Relaxed structures from a DFT study of a free-standing 0.7 nm thick (10-10) film of Ru (P63/mmc); 6 atomic layers, both faces Ru-terminated and cut 0.78 Å above the next layer, with 8.7 O atoms/nm² adsorbed in an ordered layer on the top face

They can include metastable forms, forms that only their symmetry keeps from distorting, and reference structures, such as a clean host or a free molecule. Many lattices were held, and may come from another functional.

A film (1 O and 6 Ru atoms), relaxed in PBEsol:
7
Lattice="2.7087 0 0 0 4.2646 0 0 0 20.5" pbc="T T F"
Ru 1.457 1.143 7.669
Ru 0.102 3.263 8.315
Ru 0.102 1.106 9.89
Ru 1.457 3.25 10.585
Ru 1.455 1.152 12.193
Ru 0.101 3.229 12.899
O 1.454 0.055 13.864

A film (1 O and 6 Ru atoms), relaxed in PBEsol:
7
Lattice="2.7087 0 0 0 4.2646 0 0 0 20.5" pbc="T T F"
Ru 1.359 1.227 7.586
Ru 0.005 3.359 8.233
Ru 0.005 1.225 9.796
Ru 1.359 3.358 10.526
Ru 1.359 1.225 12.057
Ru 0.005 3.357 12.986
O 0.005 3.357 14.666

A film (1 O and 6 Ru atoms), relaxed in r2SCAN:
7
Lattice="2.7087 0 0 0 4.2646 0 0 0 20.5" pbc="T T F"
Ru 1.326 0.898 7.635
Ru 2.681 3.044 8.309
Ru 2.681 0.936 9.887
Ru 1.326 3.06 10.598
Ru 1.326 0.898 12.218
Ru 2.681 3.085 12.935
O 1.326 1.988 13.902

A film (1 O and 6 Ru atoms, net moment 0.8 μB), relaxed in r2SCAN:
7
Lattice="2.7087 0 0 0 4.2646 0 0 0 20.5" pbc="T T F"
Ru 1.326 0.903 7.63
Ru 2.681 3.045 8.312
Ru 2.681 0.933 9.885
Ru 1.326 3.061 10.596
Ru 1.326 0.899 12.217
Ru 2.681 3.081 12.939
O 1.326 1.986 13.906

A film (1 O and 6 Ru atoms), relaxed in PBEsol:
7
Lattice="2.7087 0 0 0 4.2646 0 0 0 20.5" pbc="T T F"
Ru 1.359 1.035 7.635
Ru 0.004 3.158 8.266
Ru 0.004 1.032 9.798
Ru 1.359 3.166 10.572
Ru 1.359 0.964 12.245
Ru 0.004 3.151 12.798
O 0.004 1.402 13.676

A film (1 O and 6 Ru atoms), relaxed in r2SCAN:
7
Lattice="2.7087 0 0 0 4.2646 0 0 0 20.5" pbc="T T F"
Ru 1.359 1.036 7.596
Ru 0.004 3.158 8.248
Ru 0.004 1.03 9.78
Ru 1.359 3.166 10.577
Ru 1.359 0.962 12.267
Ru 0.004 3.157 12.821
O 0.004 1.4 13.7

A film (1 O and 6 Ru atoms, net moment 0.9 μB), relaxed in r2SCAN:
7
Lattice="2.7087 0 0 0 4.2646 0 0 0 20.5" pbc="T T F"
Ru 1.359 1.036 7.582
Ru 0.004 3.158 8.261
Ru 0.004 1.027 9.784
Ru 1.359 3.165 10.58
Ru 1.359 0.966 12.26
Ru 0.004 3.159 12.826
O 0.004 1.396 13.698
